Relaxed structures from a DFT study of Mg on Hf's site in HfZrO4 (P21)

They can include metastable forms and reference structures, such as a clean host or a free molecule. Learned potentials proposed many of the starting structures, and made any amorphous part.

A periodic cell (Hf15MgO64Zr16, charge +1, net moment 1 μB), relaxed in HSE06:
96
Lattice="-0.0046 0 10.5321 10.0993 0 5.2652 -0.0023 10.1551 5.266" pbc="T T T"
O 2.159 0.72 1.954
Zr 1.177 2.489 2.44
Zr 3.818 0.009 2.781
O 2.874 3.259 3.334
O 5.245 1.275 3.82
O 0.176 1.265 3.93
O 0.188 6.398 3.858
O 0.167 3.832 4.05
O 2.846 5.82 4.527
O 2.866 0.731 4.56
Hf 3.892 2.527 5.055
Hf 1.175 0.008 5.441
Hf 1.147 5.114 5.405
Mg 1.071 9.91 5.71
O 2.207 3.298 5.944
O 7.212 3.298 6.005
O 2.151 8.185 6.004
O 4.913 1.262 6.41
O 9.83 1.294 6.541
O 4.83 6.356 6.462
O 4.861 3.799 6.686
O 7.217 0.729 7.162
O 2.231 0.794 7.152
O 2.131 5.705 7.21
O 7.201 5.823 7.171
Zr 1.27 2.634 7.615
Zr 1.173 7.573 7.741
Zr 6.147 7.609 7.707
Zr 6.214 2.531 7.751
Zr 8.93 0.013 8.065
Zr 3.851 5.086 8.053
Zr 8.903 5.109 8.068
O 2.909 3.278 8.63
O 7.91 3.274 8.612
O 2.873 8.323 8.609
O 7.851 8.269 8.621
O 5.055 1.279 9.088
O 0.16 6.258 9.129
O 5.217 6.351 9.106
O 0.174 3.617 9.322
O 5.279 3.838 9.328
O 0.186 8.861 9.341
O 5.238 8.892 9.304
O 1.33 1.241 9.468
O 2.519 0.822 9.812
O 7.846 0.792 9.809
O 2.847 5.814 9.824
O 7.932 5.823 9.824
Hf 3.864 7.615 10.342
Hf 8.915 2.552 10.363
Hf 3.931 2.681 10.399
Hf 8.971 7.665 10.383
Hf 6.291 10.153 10.647
Hf 6.178 0.009 10.672
Hf 1.159 5.058 10.713
Hf 6.263 5.12 10.697
O 7.257 8.37 11.23
O 2.219 3.319 11.268
O 7.248 3.303 11.261
O 2.239 8.421 11.28
O 4.792 1.289 11.668
O 9.896 6.337 11.732
O 4.876 6.372 11.726
O 9.902 1.268 11.893
O 4.872 3.84 11.93
O 9.913 3.818 11.914
O 4.915 8.898 11.895
O 9.858 8.823 12.017
O 7.124 0.741 12.443
O 2.168 5.849 12.433
O 7.233 5.812 12.46
Zr 6.224 2.57 13
Zr 6.248 7.614 13.001
Zr 1.172 7.659 13.017
Zr 3.917 10.11 13.168
Zr 8.888 5.034 13.329
Zr 3.833 5.092 13.322
O 7.874 3.281 13.915
O 2.853 8.427 13.884
O 7.889 8.356 13.912
O 5.211 6.359 14.372
O 0.092 9.013 14.535
O 5.222 3.823 14.583
O 5.215 8.913 14.551
O 8.066 0.752 15.002
O 7.876 5.816 15.088
Hf 3.819 7.621 15.608
Hf 8.909 7.592 15.614
Hf 8.843 2.56 15.752
Hf 6.186 5.095 15.96
O 7.295 8.455 16.571
O 9.902 6.354 17.016
O 9.911 3.827 17.208
O 4.826 8.896 17.164
O 9.933 8.857 17.164
Zr 8.727 9.939 18.455

A periodic cell (Hf15MgO64Zr16), relaxed in HSE06:
96
Lattice="-0.0046 0 10.5321 10.0993 0 5.2652 -0.0023 10.1551 5.266" pbc="T T T"
Zr 1.117 2.607 2.427
O 2.852 3.268 3.337
O 0.211 1.275 3.818
O 5.27 1.256 3.841
O 0.187 6.347 3.853
O 0.178 3.817 4.039
O 2.834 0.755 4.441
O 2.859 5.795 4.546
O 7.928 0.726 4.566
Hf 3.862 2.541 5.064
Hf 1.183 0.009 5.417
Hf 1.179 5.075 5.441
O 7.231 3.239 5.98
O 2.198 3.259 5.973
O 2.173 8.195 5.994
O 4.86 1.235 6.409
O 9.89 1.308 6.528
O 4.856 6.318 6.452
O 4.863 3.772 6.692
O 7.169 0.688 7.213
O 2.153 5.72 7.218
O 7.217 5.791 7.171
O 2.201 0.728 7.266
Zr 6.22 2.513 7.732
Zr 1.169 2.557 7.749
Zr 1.192 7.625 7.684
Zr 6.246 7.591 7.712
Zr 8.944 0.019 8.023
Zr 3.861 5.043 8.057
Zr 8.905 5.106 8.068
Zr 3.979 10.127 8.08
O 7.911 3.269 8.593
O 7.898 8.331 8.598
O 2.87 8.382 8.61
O 2.863 3.21 8.687
O 0.108 1.332 9.036
O 4.985 1.246 9.117
O 5.219 6.335 9.09
O 0.171 6.375 9.125
O 0.196 3.845 9.338
O 5.253 3.802 9.335
O 0.187 8.923 9.316
O 5.24 8.881 9.306
O 7.864 0.781 9.782
O 2.85 5.835 9.807
O 7.907 5.819 9.806
Hf 8.92 2.541 10.347
Hf 3.861 7.591 10.335
Hf 8.943 7.629 10.352
Hf 3.886 2.626 10.467
O 2.607 0.865 10.727
Hf 1.16 5.138 10.709
Hf 6.243 5.087 10.69
Hf 6.273 10.138 10.681
O 7.255 3.287 11.239
O 7.238 8.33 11.226
O 2.219 3.437 11.315
O 2.236 8.415 11.265
O 4.941 1.291 11.744
O 9.947 1.277 11.684
O 4.87 6.339 11.712
O 9.909 6.333 11.734
O 9.911 3.807 11.939
O 4.899 8.847 11.911
O 4.886 3.813 11.952
O 9.868 8.858 11.952
O 2.37 0.838 12.167
O 7.255 0.73 12.437
O 7.233 5.787 12.45
O 2.18 5.897 12.454
Zr 6.276 2.543 12.998
Zr 6.268 7.583 13.006
Zr 1.152 7.674 13.027
Zr 3.924 10.06 13.185
Zr 8.944 0.007 13.319
Zr 3.831 5.083 13.315
Zr 8.935 5.087 13.338
O 7.926 3.286 13.891
O 7.925 8.344 13.873
O 2.854 8.419 13.915
O 5.211 6.33 14.353
O 0.138 8.881 14.538
O 5.22 3.797 14.586
O 5.246 8.883 14.559
O 7.889 5.831 15.083
Hf 8.956 2.514 15.626
Hf 3.843 7.601 15.627
Hf 8.922 7.635 15.607
Hf 6.224 5.047 15.953
Mg 0.927 9.981 15.974
Hf 6.228 10.143 15.95
O 7.239 8.366 16.496
O 9.895 6.391 17.019
O 9.906 3.858 17.199
O 4.87 8.876 17.191
O 9.925 8.91 17.176

A periodic cell (Hf15MgO64Zr16, charge -1, net moment 1 μB), relaxed in HSE06:
96
Lattice="-0.0046 0 10.5321 10.0993 0 5.2652 -0.0023 10.1551 5.266" pbc="T T T"
O 2.215 0.755 1.897
Zr 1.181 2.503 2.413
Zr 3.834 0.002 2.772
O 2.869 3.26 3.337
O 5.208 1.27 3.812
O 0.192 1.277 3.85
O 0.192 6.36 3.862
O 0.175 3.819 4.057
O 2.854 0.734 4.578
O 7.882 0.751 4.551
O 2.871 5.782 4.567
Hf 3.862 2.54 5.078
Hf 1.167 0.005 5.43
Hf 1.173 5.071 5.436
O 2.184 3.261 5.968
O 7.242 3.263 5.971
O 2.207 8.234 6.002
O 4.86 1.257 6.44
O 9.843 1.299 6.524
O 4.861 6.334 6.472
O 4.87 3.795 6.688
O 7.184 0.694 7.198
O 2.152 5.737 7.216
O 7.223 5.797 7.189
O 2.179 0.719 7.274
Zr 6.238 2.524 7.721
Zr 1.153 2.563 7.745
Zr 1.182 7.629 7.699
Zr 6.232 7.624 7.738
Zr 8.941 0.022 8.024
Zr 3.865 5.072 8.058
Zr 8.925 5.093 8.069
O 2.881 3.223 8.626
O 7.917 3.268 8.597
O 2.861 8.344 8.627
O 7.908 8.348 8.616
O 0.085 1.36 9.036
O 5.168 1.273 9.099
O 5.224 6.348 9.106
O 0.175 6.374 9.133
O 0.195 3.849 9.33
O 5.243 3.825 9.332
O 0.183 8.914 9.323
O 5.226 8.879 9.331
O 2.743 0.765 9.833
O 7.896 0.756 9.804
O 2.862 5.811 9.825
O 7.916 5.825 9.817
Hf 8.924 2.542 10.348
Hf 3.894 2.61 10.385
Hf 3.861 7.609 10.357
Hf 8.962 7.658 10.362
Hf 6.236 0.001 10.693
Hf 1.165 5.115 10.721
Hf 6.249 5.095 10.698
Hf 6.229 10.142 10.679
O 2.217 3.34 11.245
O 7.241 3.281 11.229
O 7.237 8.347 11.234
O 2.195 8.374 11.256
O 4.848 1.268 11.681
O 9.934 1.284 11.705
O 4.868 6.346 11.727
O 9.908 6.338 11.737
O 9.903 3.814 11.946
O 4.874 8.874 11.941
O 4.882 3.812 11.953
O 9.88 8.852 11.966
O 7.225 0.736 12.441
O 2.173 5.838 12.465
O 7.228 5.801 12.456
Zr 6.25 2.541 13.003
Zr 6.247 7.611 13.002
Zr 1.161 7.674 13.035
Zr 8.94 0.016 13.346
Zr 3.847 5.081 13.328
Zr 8.925 5.095 13.343
Zr 3.901 10.12 13.277
O 7.905 3.297 13.878
O 2.895 8.332 13.873
O 7.912 8.338 13.884
O 5.229 6.341 14.372
O 5.229 3.808 14.595
O 0.171 8.914 14.566
O 5.226 8.9 14.591
O 7.903 5.829 15.096
Hf 8.957 2.517 15.635
Hf 3.856 7.6 15.634
Hf 8.922 7.638 15.623
Hf 6.231 5.062 15.967
Mg 1.118 10.017 16.065
O 7.235 8.36 16.508
O 9.9 6.383 17.025
O 9.932 3.839 17.203
O 4.866 8.887 17.217
O 9.909 8.911 17.197

A periodic cell (Hf15MgO64Zr16, charge -2), relaxed in HSE06:
96
Lattice="-0.0046 0 10.5321 10.0993 0 5.2652 -0.0023 10.1551 5.266" pbc="T T T"
O 2.214 0.769 1.927
Zr 1.184 2.506 2.415
Zr 3.837 0.014 2.769
O 2.872 3.259 3.339
O 5.215 1.275 3.837
O 0.199 1.28 3.854
O 0.189 6.359 3.865
O 0.176 3.822 4.063
O 2.87 0.728 4.571
O 7.874 0.741 4.555
O 2.878 5.777 4.573
Hf 3.861 2.538 5.09
Hf 1.174 0.011 5.421
Hf 1.181 5.072 5.444
O 2.179 3.258 5.96
O 7.242 3.268 5.97
O 2.212 8.224 6.005
O 4.85 1.28 6.475
O 9.856 1.305 6.521
O 4.864 6.345 6.476
O 4.87 3.812 6.688
O 2.15 0.71 7.181
O 7.198 0.703 7.195
O 2.151 5.743 7.22
O 7.218 5.792 7.198
Zr 1.166 2.534 7.75
Zr 6.233 2.537 7.729
Zr 1.184 7.641 7.691
Zr 6.232 7.628 7.742
Zr 8.954 0.022 8.008
Zr 3.829 0.017 8.113
Zr 3.86 5.075 8.077
Zr 8.92 5.094 8.078
O 2.874 3.261 8.595
O 7.923 3.264 8.601
O 2.87 8.349 8.624
O 7.918 8.334 8.613
O 0.079 1.351 9.038
O 5.259 1.27 9.114
O 0.172 6.371 9.126
O 5.227 6.351 9.119
O 0.189 3.842 9.339
O 5.222 3.805 9.337
O 0.184 8.907 9.303
O 5.238 8.885 9.326
O 7.923 0.734 9.81
O 2.87 0.757 9.786
O 2.858 5.827 9.833
O 7.912 5.816 9.828
Hf 3.827 2.486 10.352
Hf 8.927 2.537 10.353
Hf 3.865 7.632 10.367
Hf 8.967 7.67 10.366
Hf 6.241 0.006 10.692
Hf 1.166 5.111 10.716
Hf 6.23 5.074 10.702
Hf 6.21 10.152 10.705
O 2.204 3.327 11.237
O 7.248 3.275 11.233
O 7.233 8.349 11.233
O 2.172 8.351 11.243
O 4.886 1.275 11.724
O 9.915 1.278 11.707
O 4.859 6.348 11.732
O 9.906 6.337 11.736
O 4.855 8.887 11.944
O 9.89 8.857 11.948
O 4.889 3.813 11.972
O 9.914 3.807 11.957
O 7.233 0.727 12.446
O 2.164 5.821 12.473
O 7.22 5.8 12.459
Zr 6.239 2.54 13.005
Zr 6.227 7.631 12.994
Zr 1.155 7.67 13.026
Zr 8.938 0.013 13.347
Zr 3.851 5.073 13.326
Zr 8.917 5.089 13.338
O 7.907 3.293 13.88
O 2.888 8.315 13.871
O 7.912 8.335 13.875
O 5.23 6.342 14.375
O 5.228 3.808 14.605
O 0.185 8.911 14.553
O 5.236 8.891 14.593
O 7.907 5.824 15.1
Hf 8.952 2.51 15.638
Hf 3.857 7.609 15.635
Hf 8.921 7.641 15.612
Hf 6.229 5.069 15.969
Mg 1.234 10.073 15.979
O 7.234 8.347 16.508
O 9.898 6.382 17.022
O 9.925 3.845 17.208
O 4.872 8.893 17.214
O 9.9 8.91 17.183

A periodic cell (Hf15MgO64Zr16, charge +2, net moment 2 μB), relaxed in DD-RSH-CAM:
96
Lattice="-0.0046 0 10.5321 10.0993 0 5.2652 -0.0023 10.1551 5.266" pbc="T T T"
O 2.181 0.754 1.934
Zr 1.173 2.484 2.462
Zr 3.818 0.018 2.772
O 2.843 3.295 3.364
O 5.234 1.27 3.813
O 0.178 6.39 3.839
O 0.158 1.241 3.92
O 0.152 3.818 4.07
O 2.846 0.746 4.537
Hf 3.887 2.512 5.068
Hf 1.158 5.102 5.398
Mg 1.01 10.007 5.744
O 2.231 3.33 5.976
O 7.226 3.303 6.039
O 2.233 8.3 6.028
O 4.923 1.252 6.4
O 4.871 6.334 6.422
O 9.835 1.282 6.547
O 4.878 3.781 6.716
O 2.249 0.817 7.134
O 7.23 0.738 7.15
O 2.152 5.757 7.182
O 7.232 5.849 7.16
Zr 1.268 2.63 7.618
Zr 6.153 7.592 7.704
Zr 6.216 2.51 7.769
Zr 1.102 7.519 7.834
Zr 3.834 5.07 8.037
Zr 8.899 5.095 8.072
O 2.831 8.347 8.528
O 7.885 3.298 8.639
O 7.832 8.299 8.631
O 2.876 3.31 8.655
O 5.024 1.261 9.077
O 0.117 6.226 9.118
O 5.185 6.339 9.06
O 0.153 3.599 9.339
O 5.208 8.882 9.293
O 5.255 3.819 9.35
O 0.17 8.825 9.39
O 1.312 1.242 9.457
O 2.499 0.822 9.807
O 7.823 0.81 9.789
O 7.915 5.848 9.809
O 2.794 5.866 9.784
Hf 3.864 7.595 10.327
Hf 8.908 2.544 10.368
Hf 3.915 2.663 10.405
Hf 8.97 7.654 10.383
Hf 6.285 10.147 10.642
Hf 6.188 0.013 10.674
Hf 1.159 5.038 10.713
Hf 6.268 5.097 10.681
Hf 1.171 10.154 10.717
O 7.286 8.402 11.243
O 2.23 3.34 11.296
O 7.268 3.319 11.292
O 2.271 8.443 11.287
O 4.813 1.282 11.668
O 4.896 6.364 11.676
O 9.939 6.351 11.706
O 9.912 1.267 11.88
O 4.875 3.826 11.946
O 9.927 3.822 11.933
O 4.929 8.891 11.891
O 9.915 8.813 12.052
O 7.146 0.749 12.431
O 7.252 5.829 12.433
O 2.191 5.865 12.412
Zr 6.22 2.555 13.004
Zr 1.19 7.635 13.017
Zr 6.278 7.613 12.964
Zr 3.908 10.098 13.148
Zr 8.853 4.995 13.325
Zr 3.818 5.063 13.308
Zr 8.909 10.144 13.34
O 7.84 3.299 13.947
O 7.899 8.348 13.912
O 2.848 8.439 13.924
O 5.201 6.352 14.327
O 5.264 8.897 14.519
O 5.197 3.814 14.603
O 0.098 8.997 14.593
O 8.063 0.765 14.998
O 2.81 5.895 15.035
O 7.852 5.822 15.077
Hf 3.97 7.584 15.525
Hf 8.882 7.568 15.646
Hf 8.841 2.549 15.77
Hf 6.21 5.049 15.967
O 7.294 8.469 16.579
O 9.92 6.34 17.002
O 4.808 8.875 17.131
O 9.922 3.816 17.229
O 9.953 8.85 17.211
Zr 8.731 9.939 18.474

A periodic cell (Hf15MgO64Zr16, charge +1, net moment 1 μB), relaxed in DD-RSH-CAM:
96
Lattice="-0.0046 0 10.5321 10.0993 0 5.2652 -0.0023 10.1551 5.266" pbc="T T T"
O 2.177 0.738 1.946
Zr 1.181 2.478 2.437
O 2.853 3.279 3.348
O 5.228 1.27 3.8
O 0.174 6.389 3.839
O 0.16 1.259 3.911
O 0.15 3.824 4.065
O 2.85 0.747 4.547
O 2.827 5.84 4.51
Hf 3.886 2.514 5.058
Hf 1.146 5.108 5.398
Mg 1.078 9.905 5.714
O 2.219 3.312 5.961
O 7.225 3.315 6.021
O 2.172 8.212 6.023
O 4.924 1.252 6.395
O 4.844 6.348 6.443
O 9.846 1.284 6.528
O 4.874 3.792 6.704
O 2.248 0.809 7.146
O 7.238 0.756 7.141
O 2.149 5.726 7.194
O 7.218 5.843 7.158
Zr 1.275 2.626 7.613
Zr 1.179 7.566 7.738
Zr 6.147 7.59 7.717
Zr 6.215 2.522 7.755
Zr 3.848 5.075 8.049
Zr 3.813 10.149 8.044
Zr 8.925 0.001 8.055
Zr 8.898 5.099 8.069
O 2.89 3.296 8.642
O 7.892 3.294 8.624
O 2.857 8.341 8.623
O 7.82 8.29 8.646
O 5.04 1.275 9.064
O 0.143 6.248 9.111
O 5.196 6.343 9.086
O 0.16 3.603 9.332
O 5.263 3.83 9.345
O 5.222 8.883 9.322
O 0.176 8.854 9.353
O 1.344 1.229 9.464
O 2.524 0.825 9.813
O 7.828 0.812 9.787
O 2.826 5.831 9.807
O 7.914 5.841 9.81
Hf 3.859 7.601 10.346
Hf 8.908 2.545 10.367
Hf 3.927 2.669 10.402
Hf 8.971 7.66 10.386
Hf 6.294 10.138 10.646
Hf 6.186 0.002 10.673
Hf 1.16 5.046 10.706
Hf 6.267 5.11 10.695
Hf 1.174 10.152 10.707
O 2.226 3.328 11.276
O 7.264 3.325 11.279
O 2.258 8.438 11.293
O 7.276 8.391 11.251
O 4.808 1.279 11.652
O 9.913 6.335 11.716
O 4.891 6.363 11.71
O 9.918 1.265 11.868
O 4.878 3.829 11.946
O 9.928 3.818 11.932
O 4.933 8.891 11.916
O 9.876 8.819 12.03
O 7.148 0.767 12.427
O 7.25 5.832 12.448
O 2.181 5.863 12.419
Zr 6.226 2.561 13.001
Zr 1.18 7.646 13.019
Zr 6.251 7.603 13.006
Zr 3.911 10.094 13.165
Zr 8.879 5.024 13.324
Zr 3.825 5.08 13.319
O 7.851 3.307 13.933
O 2.843 8.43 13.89
O 7.871 8.378 13.927
O 5.195 6.35 14.354
O 0.072 9.005 14.546
O 5.205 3.814 14.596
O 5.205 8.905 14.571
O 8.052 0.765 14.984
O 7.855 5.843 15.072
Hf 3.813 7.617 15.611
Hf 8.91 7.588 15.617
Hf 8.84 2.548 15.76
Hf 6.191 5.083 15.955
O 7.33 8.489 16.605
O 9.913 6.345 16.999
O 9.919 3.821 17.221
O 9.951 8.849 17.181
O 4.853 8.886 17.186
Zr 8.714 9.91 18.446

A periodic cell (Hf15MgO64Zr16), relaxed in DD-RSH-CAM:
96
Lattice="-0.0046 0 10.5321 10.0993 0 5.2652 -0.0023 10.1551 5.266" pbc="T T T"
Zr 1.116 2.597 2.434
O 2.83 3.293 3.357
O 5.253 1.247 3.819
O 0.189 1.269 3.801
O 0.17 6.34 3.831
O 0.164 3.808 4.053
O 2.821 0.771 4.435
O 7.909 0.746 4.547
O 2.839 5.819 4.529
Hf 3.857 2.53 5.065
Hf 1.184 5.063 5.436
O 2.216 3.278 5.987
O 7.246 3.254 5.992
O 2.195 8.219 6.017
O 4.874 1.225 6.393
O 4.872 6.312 6.428
O 9.901 1.295 6.513
O 4.878 3.765 6.712
O 7.187 0.705 7.196
O 2.171 5.736 7.203
O 7.236 5.809 7.156
O 2.218 0.749 7.257
Zr 1.173 2.547 7.748
Zr 6.224 2.503 7.735
Zr 1.201 7.611 7.686
Zr 6.251 7.578 7.715
Zr 8.94 0.008 8.017
Zr 3.858 5.032 8.054
Zr 8.9 5.093 8.062
Zr 3.972 10.108 8.077
O 7.892 3.288 8.605
O 2.853 8.396 8.624
O 7.879 8.354 8.611
O 2.847 3.227 8.702
O 0.084 1.337 9.008
O 4.964 1.247 9.091
O 5.202 6.332 9.068
O 0.154 6.366 9.106
O 0.173 8.915 9.332
O 5.223 8.876 9.321
O 0.18 3.84 9.353
O 5.239 3.799 9.351
O 7.843 0.797 9.766
O 2.832 5.849 9.793
O 7.889 5.838 9.786
Hf 8.914 2.528 10.348
Hf 3.859 7.58 10.34
Hf 8.941 7.62 10.353
Hf 3.887 2.62 10.475
Hf 1.163 5.126 10.706
Hf 6.25 5.074 10.685
Hf 6.278 10.126 10.676
Hf 1.185 10.152 10.676
O 2.582 0.879 10.764
O 7.258 8.347 11.24
O 7.27 3.303 11.252
O 2.237 3.454 11.334
O 2.259 8.437 11.281
O 4.956 1.281 11.723
O 9.963 1.272 11.665
O 4.887 6.328 11.689
O 9.926 6.325 11.715
O 4.918 8.836 11.925
O 4.894 3.8 11.967
O 9.927 3.801 11.956
O 9.882 8.844 11.97
O 2.379 0.867 12.196
O 7.278 0.753 12.423
O 7.254 5.808 12.432
O 2.2 5.92 12.439
Zr 6.28 2.529 12.999
Zr 6.273 7.57 13.009
Zr 1.157 7.665 13.034
Zr 3.923 10.048 13.172
Zr 3.822 5.072 13.31
Zr 8.932 5.075 13.332
O 7.905 3.308 13.901
O 2.84 8.438 13.926
O 7.907 8.365 13.885
O 5.194 6.323 14.328
O 5.204 3.791 14.602
O 0.128 8.877 14.555
O 5.233 8.879 14.574
O 7.87 5.85 15.063
Hf 8.952 2.501 15.626
Hf 3.84 7.594 15.625
Hf 8.919 7.622 15.607
Hf 6.23 5.035 15.949
Mg 0.939 9.953 15.997
Hf 6.235 10.129 15.95
O 7.259 8.381 16.511
O 9.91 6.384 17
O 9.922 3.85 17.218
O 4.89 8.867 17.21
O 9.945 8.904 17.197
Zr 8.939 10.149 18.583

A periodic cell (Hf15MgO64Zr16, charge -1, net moment 1 μB), relaxed in DD-RSH-CAM:
96
Lattice="-0.0046 0 10.5321 10.0993 0 5.2652 -0.0023 10.1551 5.266" pbc="T T T"
O 2.239 0.777 1.892
Zr 1.187 2.486 2.416
O 2.848 3.283 3.353
O 0.173 1.27 3.829
O 5.191 1.264 3.788
O 0.175 6.353 3.838
O 0.153 3.813 4.079
O 7.864 0.771 4.534
O 2.851 5.805 4.55
O 2.838 0.752 4.563
Hf 3.858 2.527 5.08
Hf 1.177 5.059 5.431
O 2.203 3.283 5.983
O 7.261 3.281 5.987
O 2.226 8.256 6.024
O 4.878 1.247 6.417
O 9.861 1.286 6.507
O 4.877 6.326 6.45
O 4.888 3.787 6.712
O 7.205 0.716 7.18
O 2.174 5.757 7.2
O 7.245 5.82 7.173
O 2.198 0.742 7.26
Zr 6.241 2.509 7.723
Zr 1.157 2.552 7.742
Zr 1.189 7.613 7.702
Zr 6.237 7.611 7.741
Zr 8.937 0.009 8.02
Zr 3.829 10.143 8.037
Zr 3.86 5.056 8.056
Zr 8.921 5.08 8.065
O 2.862 3.237 8.645
O 7.893 3.291 8.611
O 2.839 8.366 8.645
O 7.885 8.373 8.632
O 0.065 1.362 9.009
O 5.143 1.268 9.072
O 5.206 6.34 9.081
O 0.157 6.365 9.112
O 0.177 3.841 9.349
O 0.166 8.907 9.342
O 5.227 3.821 9.355
O 5.209 8.87 9.352
O 2.728 0.766 9.834
O 7.874 0.778 9.785
O 2.844 5.827 9.809
O 7.899 5.846 9.799
Hf 8.915 2.53 10.349
Hf 3.897 2.605 10.392
Hf 3.857 7.594 10.359
Hf 8.957 7.646 10.364
Hf 1.169 5.1 10.719
Hf 6.258 5.085 10.696
Hf 1.171 10.147 10.694
Hf 6.237 10.127 10.675
O 7.258 3.302 11.246
O 2.238 3.356 11.262
O 2.217 8.395 11.274
O 7.256 8.366 11.251
O 4.868 1.262 11.66
O 9.952 1.28 11.682
O 4.887 6.338 11.706
O 9.927 6.329 11.716
O 4.898 3.804 11.973
O 9.92 3.809 11.967
O 9.891 8.835 11.991
O 4.893 8.865 11.962
O 7.248 0.759 12.424
O 7.25 5.824 12.441
O 2.194 5.862 12.449
Zr 6.256 2.527 13.005
Zr 6.253 7.596 13.005
Zr 1.165 7.662 13.037
Zr 8.937 0.003 13.343
Zr 3.84 5.068 13.327
Zr 8.921 5.082 13.34
Zr 3.894 10.103 13.267
O 7.883 3.321 13.892
O 2.874 8.353 13.886
O 7.889 8.364 13.899
O 5.211 6.334 14.348
O 5.211 3.802 14.615
O 0.154 8.907 14.586
O 5.207 8.895 14.61
O 7.884 5.849 15.079
Hf 8.954 2.502 15.637
Hf 3.849 7.592 15.635
Hf 8.916 7.625 15.623
Hf 6.237 5.049 15.965
Hf 6.238 10.142 15.956
Mg 1.117 9.994 16.081
O 7.253 8.379 16.524
O 9.918 6.375 17.004
O 9.951 3.831 17.226
O 4.886 8.881 17.241
O 9.928 8.905 17.219

A periodic cell (Hf15MgO64Zr16, charge -2), relaxed in DD-RSH-CAM:
96
Lattice="-0.0046 0 10.5321 10.0993 0 5.2652 -0.0023 10.1551 5.266" pbc="T T T"
O 2.247 0.793 1.911
Zr 1.191 2.491 2.417
Zr 3.841 0.001 2.771
O 2.851 3.282 3.355
O 0.183 1.271 3.827
O 5.2 1.268 3.813
O 0.173 6.354 3.841
O 0.152 3.816 4.088
O 7.856 0.759 4.541
O 2.851 0.748 4.552
O 2.855 5.799 4.56
Hf 3.858 2.524 5.09
Hf 1.183 5.056 5.442
O 2.2 3.278 5.976
O 7.261 3.287 5.988
O 2.231 8.253 6.025
O 4.868 1.273 6.451
O 9.88 1.29 6.499
O 4.882 6.339 6.456
O 4.888 3.805 6.714
O 2.172 0.735 7.165
O 7.222 0.729 7.178
O 2.175 5.765 7.203
O 7.24 5.815 7.184
Zr 1.169 2.522 7.746
Zr 6.235 2.523 7.732
Zr 1.191 7.626 7.694
Zr 6.237 7.613 7.744
Zr 8.953 0.007 8.002
Zr 3.822 -0.001 8.109
Zr 3.857 5.06 8.078
Zr 8.917 5.081 8.077
O 2.849 3.282 8.612
O 7.899 3.287 8.616
O 2.849 8.375 8.64
O 7.896 8.359 8.63
O 0.048 1.357 9.005
O 5.236 1.259 9.089
O 5.21 6.343 9.095
O 0.154 6.361 9.103
O 0.167 8.901 9.322
O 5.222 8.875 9.35
O 0.169 3.834 9.363
O 5.203 3.796 9.361
O 2.846 0.768 9.766
O 7.903 0.757 9.791
O 2.838 5.845 9.818
O 7.893 5.838 9.813
Hf 3.819 2.469 10.352
Hf 8.921 2.523 10.355
Hf 3.86 7.617 10.372
Hf 8.964 7.656 10.367
Hf 1.169 5.097 10.716
Hf 6.234 5.061 10.702
Hf 6.214 10.138 10.706
Hf 1.175 10.152 10.683
O 7.268 3.296 11.249
O 2.222 3.342 11.253
O 2.192 8.373 11.259
O 7.253 8.372 11.251
O 4.903 1.268 11.7
O 9.936 1.271 11.68
O 4.878 6.342 11.71
O 9.927 6.329 11.715
O 4.909 3.809 12
O 9.931 3.8 11.982
O 9.901 8.841 11.968
O 4.874 8.878 11.969
O 7.253 0.752 12.428
O 7.242 5.824 12.446
O 2.186 5.843 12.459
Zr 6.243 2.529 13.006
Zr 6.23 7.616 12.999
Zr 1.158 7.656 13.025
Zr 8.931 0 13.34
Zr 3.848 5.062 13.325
Zr 8.913 5.076 13.337
O 7.882 3.317 13.894
O 2.867 8.332 13.885
O 7.89 8.361 13.889
O 5.212 6.333 14.351
O 5.21 3.801 14.629
O 0.168 8.906 14.569
O 5.215 8.884 14.617
O 7.886 5.845 15.085
Hf 8.945 2.495 15.64
Hf 3.853 7.596 15.637
Hf 8.917 7.628 15.611
Hf 6.234 5.057 15.968
Mg 1.244 10.049 15.988
Hf 6.245 10.147 15.954
O 7.254 8.367 16.523
O 9.914 6.374 17
O 9.944 3.835 17.234
O 4.892 8.886 17.24
O 9.918 8.902 17.205
